Relaxed surfaces of Gd2Ru2O7 (Fd-3m)

Miller indices refer to the conventional cell with roughly a = 10.2 Å. A slab's termination, or an adsorbate's site, needn't be the most stable one. Unless it was free, the lattice is the bulk crystal's, which may come from another functional.

A (111) slab (16 Gd, 56 O and 16 Ru atoms), relaxed in r2SCAN with the first 38 atoms held:
88
Lattice="7.2368 0 0 0 12.5299 0 0 0 25.7305" pbc="T T F"
O 2.097 0.871 11.125
O 5.128 0.864 11.135
O 0 4.518 11.137
O 1.51 7.129 11.135
O 5.715 7.136 11.125
O 3.618 10.783 11.137
Gd 0.015 2.081 11.629
Ru 3.628 2.081 11.629
Ru 1.809 5.219 11.621
Ru 5.428 5.208 11.637
Ru 0.01 8.346 11.629
Gd 3.634 8.346 11.629
Ru 1.809 11.472 11.637
Ru 5.428 11.484 11.621
O 2.097 3.291 12.133
O 5.128 3.297 12.123
O 3.618 5.908 12.121
O 1.51 9.562 12.123
O 5.715 9.555 12.133
O 0 12.173 12.121
O 3.618 1.731 13.598
O 1.522 5.378 13.61
O 5.727 5.385 13.6
O 0 7.996 13.598
O 2.109 11.65 13.6
O 5.14 11.643 13.61
O 0 2.079 13.844
O 3.618 8.344 13.844
Gd 1.809 3.132 14.57
Gd 5.428 3.114 14.595
Gd 3.603 6.256 14.583
Ru 7.227 6.256 14.583
Gd 1.809 9.379 14.595
Gd 5.428 9.397 14.57
Ru 3.609 12.521 14.583
Gd 7.222 12.521 14.583
O 3.618 4.167 15.321
O 0 10.432 15.321
O 2.11 3.294 7.787
O 5.125 3.295 7.795
O 3.614 5.911 7.799
O 1.506 9.56 7.795
O 5.728 9.559 7.787
O 7.233 12.176 7.799
O 0.005 6.262 7.961
O 3.623 12.527 7.961
Ru 3.613 4.165 8.578
Ru 7.231 10.43 8.578
Gd 1.839 1.015 8.692
Gd 5.401 1.021 8.683
Gd 7.227 4.207 8.687
Gd 1.783 7.286 8.683
Gd 5.457 7.28 8.692
Gd 3.609 10.472 8.687
O 7.236 2.084 9.432
O 3.617 8.349 9.432
O 3.62 2.447 9.728
O 2.121 5.022 9.721
O 5.13 5.039 9.709
O 0.002 8.712 9.728
O 1.511 11.304 9.709
O 5.739 11.287 9.721
O 2.092 0.858 15.516
O 5.126 0.865 15.545
O 7.227 4.513 15.517
O 1.508 7.13 15.545
O 5.71 7.123 15.516
O 3.609 10.778 15.517
O 0.003 0.282 17.023
O 1.563 2.988 17.009
O 5.671 2.986 17.03
O 3.622 6.546 17.023
O 2.052 9.251 17.03
O 5.182 9.253 17.009
Ru 1.879 1.003 17.435
Ru 0.01 4.256 17.439
Ru 5.497 7.268 17.435
Ru 3.628 10.521 17.439
Ru 5.368 0.998 17.458
Gd 3.629 4.171 17.516
Ru 1.749 7.263 17.458
Gd 0.011 10.436 17.516
O 3.609 1.673 17.961
O 1.456 5.411 17.983
O 5.745 5.396 17.956
O 7.228 7.938 17.961
O 2.127 11.661 17.956
O 5.074 11.676 17.983

A (110) slab (16 Gd, 56 O and 16 Ru atoms, net moment 0.3 μB), relaxed in r2SCAN:
88
Lattice="7.2368 0 0 0 10.2287 0 0 0 30.4527" pbc="T T F"
O 2.01 8.992 7.839
O 5.187 9.006 7.821
Gd 0.027 0.107 8.143
Ru 3.62 10.059 8.145
O 2.161 1.268 8.375
O 5.117 1.264 8.38
O 3.619 6.438 9.715
O 3.623 3.22 9.833
O 7.233 6.111 9.822
Gd 5.415 7.649 9.84
Gd 1.818 7.655 9.822
O 7.226 9.016 9.805
O 0.008 1.592 9.866
Ru 1.884 2.409 9.87
Ru 5.365 2.407 9.872
O 3.614 9.365 9.914
O 1.505 3.837 11.232
O 5.727 3.855 11.217
O 2.096 1.274 11.404
O 5.155 1.252 11.388
Gd 3.603 5.047 11.387
Ru 7.224 5.185 11.513
Ru 3.626 0.011 11.672
Gd 0.014 10.168 11.699
O 1.54 6.383 11.923
O 5.682 6.373 11.937
O 2.1 8.946 11.918
O 5.139 8.947 11.933
O 3.618 3.88 13.349
O 0.001 1.311 13.445
Gd 5.451 2.642 13.439
Gd 1.778 2.65 13.428
O 7.234 4.313 13.362
O 3.619 6.866 13.438
Ru 1.818 7.669 13.437
Ru 5.424 7.672 13.427
O 0.004 8.503 13.45
O 3.616 0.856 13.454
O 1.512 6.416 14.941
O 2.109 8.974 14.946
O 5.713 6.422 14.955
O 5.143 8.979 14.958
Ru 3.609 0.025 15.24
Ru 0.009 5.14 15.213
Gd 3.631 5.177 15.158
Gd 7.224 0.063 15.294
O 2.106 1.301 15.512
O 5.142 1.308 15.498
O 1.509 3.859 15.507
O 5.712 3.864 15.494
O 7.236 1.751 17.014
Ru 1.801 2.555 17.016
Ru 5.431 2.557 17.026
O 3.614 3.388 17.003
O 0.003 5.97 16.999
O 3.617 6.425 17.008
Gd 1.84 7.765 17.025
Gd 5.404 7.756 17.014
O 0.001 8.994 17.103
O 3.621 9.427 17.09
O 2.079 1.269 18.53
O 5.173 1.259 18.516
O 1.518 3.832 18.535
O 5.716 3.832 18.52
Gd 3.604 5.054 18.754
Ru 7.229 5.125 18.781
Ru 3.632 0.07 18.94
O 1.522 6.389 19.049
O 5.7 6.366 19.064
Gd 0.015 10.161 19.066
O 2.113 8.951 19.22
O 5.129 8.97 19.236
O 0.004 4.251 20.539
O 3.623 0.997 20.631
Gd 1.801 2.541 20.631
Gd 5.441 2.535 20.613
O 3.629 3.901 20.647
O 3.61 6.707 20.587
Ru 1.735 7.524 20.583
Ru 5.49 7.521 20.581
O 7.232 8.334 20.62
O 0 1.324 20.738
O 1.457 6.382 22.078
O 5.738 6.378 22.073
Ru 7.236 4.945 22.308
Gd 3.592 5.222 22.31
O 1.608 3.878 22.614
O 5.669 3.892 22.631

A (210) slab (24 Gd, 84 O and 24 Ru atoms, net moment 3.5 μB), relaxed in r2SCAN with the first 50 atoms held:
132
Lattice="10.2344 0 0 5.1172 11.4373 0 0 0 28.9182" pbc="T T F"
O 8.955 4.18 11.903
O 11.514 3.616 12.075
O 5.973 9.716 12.266
O 8.955 9.716 12.266
O 11.937 9.716 12.266
O 6.396 4.38 12.458
O 3.838 3.816 12.63
Ru 2.552 2.279 12.845
Gd 7.687 2.287 12.829
Ru 5.124 8.004 12.832
Gd 10.224 7.996 12.848
O 1.279 0.756 13.032
O 8.955 0.184 13.219
O 4.245 6.285 13.411
O 8.548 6.285 13.411
O 11.514 6.285 13.411
O 3.838 0.948 13.602
O 6.396 0.377 13.789
Ru 5.124 4.566 13.989
Gd 10.224 4.574 13.973
Gd 7.687 10.283 13.992
Ru 12.786 10.291 13.977
O 14.072 8.754 14.191
O 6.396 8.19 14.364
O 1.703 2.853 14.555
O 5.973 2.853 14.555
O 8.955 2.853 14.555
O 11.514 8.954 14.746
O 8.955 8.39 14.918
Ru 5.124 1.14 15.121
Gd 10.224 1.132 15.136
Ru 7.669 6.853 15.133
Gd 12.804 6.861 15.117
O 6.396 5.329 15.32
O 3.838 4.758 15.508
O 6.396 10.859 15.699
O 9.362 10.859 15.699
O 13.665 10.859 15.699
O 8.955 5.522 15.89
O 11.514 4.95 16.078
Ru 2.552 3.427 16.265
Gd 7.687 3.419 16.28
Gd 5.106 9.148 16.261
Ru 10.241 9.14 16.277
O 3.838 1.89 16.479
O 6.396 1.326 16.652
O 3.838 7.427 16.843
O 6.82 7.427 16.843
O 11.09 7.427 16.843
O 1.279 2.09 17.034
O 10.704 10.718 6.871
O 8.839 0.331 7.702
O 1.956 0.367 7.788
O 11.572 6.452 8.022
Gd 2.173 4.331 8.407
Ru 10.252 10.184 8.371
Gd 5.202 10.489 8.373
O 8.954 5.815 8.457
O 3.655 2.547 8.62
O 6.501 3.025 8.57
Ru 7.722 4.462 8.592
O 9.54 8.531 8.837
O 6.346 8.55 8.833
O 13.695 8.643 8.915
O 9.034 3.232 9.064
Ru 2.554 1.127 9.326
Gd 7.836 1.19 9.275
Ru 10.319 6.767 9.327
O 1.221 2.531 9.358
Gd 5 7.082 9.595
O 9.062 11.076 9.627
O 3.699 5.16 9.746
O 11.556 10.531 9.724
O 6.674 5.253 9.948
O 11.08 5.071 10.09
O 6.463 11.238 10.235
Gd 5.027 3.327 10.342
Gd 7.729 9.068 10.419
O 14.117 10.703 10.416
Ru 12.816 9.15 10.479
Ru 10.212 3.361 10.628
O 11.52 7.584 10.691
O 8.95 7.004 10.934
O 3.415 1.708 11.132
O 6.391 1.727 11.106
O 9.351 1.701 11.166
O 3.781 7.789 11.38
O 6.372 7.258 11.507
Gd 5.135 0.033 11.739
Gd 2.578 5.68 11.693
Ru 7.64 5.732 11.706
Ru 5.13 11.411 11.728
O 8.921 1.55 17.215
Gd 5.117 5.672 17.279
Gd 2.589 0.045 17.375
Ru 10.256 5.753 17.381
Ru 12.775 11.408 17.397
O 11.543 9.85 17.578
O 8.917 9.368 17.704
O 3.486 4.014 17.947
O 9.354 4.03 17.961
O 6.432 4.028 18.062
O 14.072 10.101 18.248
O 6.437 9.638 18.346
Ru 10.228 2.347 18.51
Ru 7.567 8.041 18.561
O 8.883 6.449 18.682
Gd 5.104 2.309 18.789
Gd 13.051 8.007 18.861
O 0.842 0.654 19.023
O 11.569 5.895 19.091
O 6.683 0.424 19.155
O 3.729 0.533 19.341
O 4.24 6.105 19.408
Gd 10.194 10.11 19.409
Ru 2.652 4.498 19.611
Gd 7.809 4.291 19.719
O 11.454 3.232 19.819
Ru 5.233 10.358 19.774
O 9.119 2.438 20.135
Ru 5.847 6.976 20.238
O 4.661 8.487 20.233
O 8.574 8.63 20.159
O 11.359 8.461 20.291
Ru 7.813 1.106 20.523
O 6.552 2.648 20.489
O 3.68 3.152 20.459
Gd 9.865 6.961 20.542
Gd 2.16 1.308 20.668
O 14.055 11.192 20.928
O 7.349 6.093 20.974
O 6.465 10.716 21.115

A (211) slab (24 Gd, 84 O and 24 Ru atoms, net moment 0.6 μB), relaxed in r2SCAN with the first 58 atoms held:
132
Lattice="7.2368 0 0 0 17.7232 0 0 0 29.6493" pbc="T T F"
O 0 5.41 12.216
O 0 9.841 12.216
O 2.097 3.921 12.745
O 5.128 3.931 12.738
O 2.109 17.223 12.738
O 5.14 17.214 12.745
Ru 1.809 5.91 12.905
Ru 5.428 5.894 12.916
Gd 1.809 14.751 12.92
Gd 5.428 14.776 12.902
O 1.51 7.873 13.084
O 5.715 7.882 13.077
O 1.522 12.313 13.077
O 5.727 12.303 13.084
O 3.618 1.962 13.606
O 3.618 6.393 13.606
O 0 2.209 13.955
Ru 0.01 8.855 13.955
Gd 3.634 8.855 13.955
O 0 15.501 13.955
Ru 3.609 17.717 13.955
Gd 7.222 17.717 13.955
O 3.618 11.317 14.304
O 3.618 15.748 14.304
O 1.522 5.397 14.833
O 5.727 5.407 14.826
O 1.51 9.838 14.826
O 5.715 9.828 14.833
Gd 5.428 2.934 15.008
Gd 1.809 2.959 14.99
Ru 1.809 11.801 15.005
Ru 5.428 11.816 14.994
O 2.109 0.487 15.172
O 5.14 0.496 15.165
O 2.097 13.789 15.165
O 5.128 13.779 15.172
O 0 7.869 15.694
O 0 12.3 15.694
O 3.618 3.685 16.043
Gd 3.603 5.9 16.043
Ru 7.227 5.9 16.043
O 3.618 8.116 16.043
Gd 0.015 14.762 16.043
Ru 3.628 14.762 16.043
O 0 3.931 16.392
O 0 17.224 16.392
O 2.109 11.313 16.915
O 5.14 11.304 16.921
O 2.097 15.735 16.921
O 5.128 15.744 16.915
Ru 1.809 0 17.082
Gd 1.809 8.841 17.096
Gd 5.428 8.866 17.079
Ru 5.428 17.707 17.093
O 1.51 1.963 17.26
O 5.715 1.972 17.253
O 1.522 6.403 17.253
O 5.727 6.393 17.26
O 3.612 2.539 7.634
O 2.112 5.422 8.652
O 5.11 5.428 8.662
O 1.495 14.443 8.658
Gd 1.984 2.916 8.832
Gd 5.229 2.912 8.856
O 5.825 0.592 9.047
O 1.338 0.582 9.097
O 3.612 7.882 9.529
O 7.229 3.654 9.685
Ru 3.608 5.962 9.682
Gd 3.456 15.262 9.747
Gd 7.227 5.912 9.765
O 0.001 8.106 9.772
Ru 0.19 14.76 9.833
O 3.609 3.943 10.208
O 5.722 15.659 10.34
O 3.576 17.318 10.292
Ru 5.453 0.067 10.708
O 1.529 11.284 10.704
O 5.692 11.289 10.693
Ru 1.732 0.119 10.8
Gd 1.79 8.794 10.797
Gd 5.441 8.782 10.803
O 1.477 15.842 10.795
O 2.109 6.379 11.039
O 5.129 6.391 11.039
O 2.103 2.02 11.058
O 5.152 1.995 11.091
O 7.223 13.769 11.497
O 7.224 0.516 11.569
O 3.604 14.092 11.616
Gd 7.234 2.991 11.827
Ru 7.229 11.727 11.752
Ru 3.63 2.964 11.915
O 3.615 9.604 11.88
Gd 3.618 11.787 11.949
O 3.633 0.551 17.812
O 3.655 13.749 17.769
Gd 3.605 3.047 18.106
Gd 0.056 11.766 18.141
Ru 3.628 11.799 18.108
Ru 7.234 2.934 18.179
O 7.217 9.479 18.23
O 0 13.979 18.15
O 3.609 5.388 18.365
O 3.635 9.787 18.421
O 5.665 3.944 19.006
O 1.547 3.975 18.95
Ru 5.462 5.846 19.072
Ru 1.743 5.886 19.075
Gd 1.909 14.757 19.102
O 5.559 17.202 19.099
O 1.802 17.274 19.1
O 2.055 7.837 19.298
O 5.208 12.181 19.283
O 5.066 7.779 19.421
O 2.115 12.429 19.405
O 0.002 1.654 19.508
Gd 5.55 14.571 19.567
O 7.219 6.258 19.816
Ru 0.052 17.547 19.893
Gd 3.694 17.589 20.067
Ru 3.556 8.964 20.209
Gd 7.17 8.64 20.281
O 3.651 15.563 20.312
O 0.146 15.708 20.333
O 0.19 10.968 20.527
Ru 2.163 11.062 20.832
O 5.197 9.651 21.083
Ru 5.469 11.623 21.114
O 6.067 13.323 21.397
O 2.081 9.207 21.459
O 3.685 11.736 21.669
